Relaxed crystal structures

La2Cu2Al (C2/c), relaxed in r2SCAN:
{"group": "C2/c", "cell": {"a": 9.942, "b": 5.732, "c": 8.207, "beta": 105.31}, "sites": [["La", "8f", 0.3524, 0.1556, 0.3491], ["Cu", "8f", 0.1365, 0.1372, -0.0024], ["Al", "4e", 0, 0.145, 0.25]]}
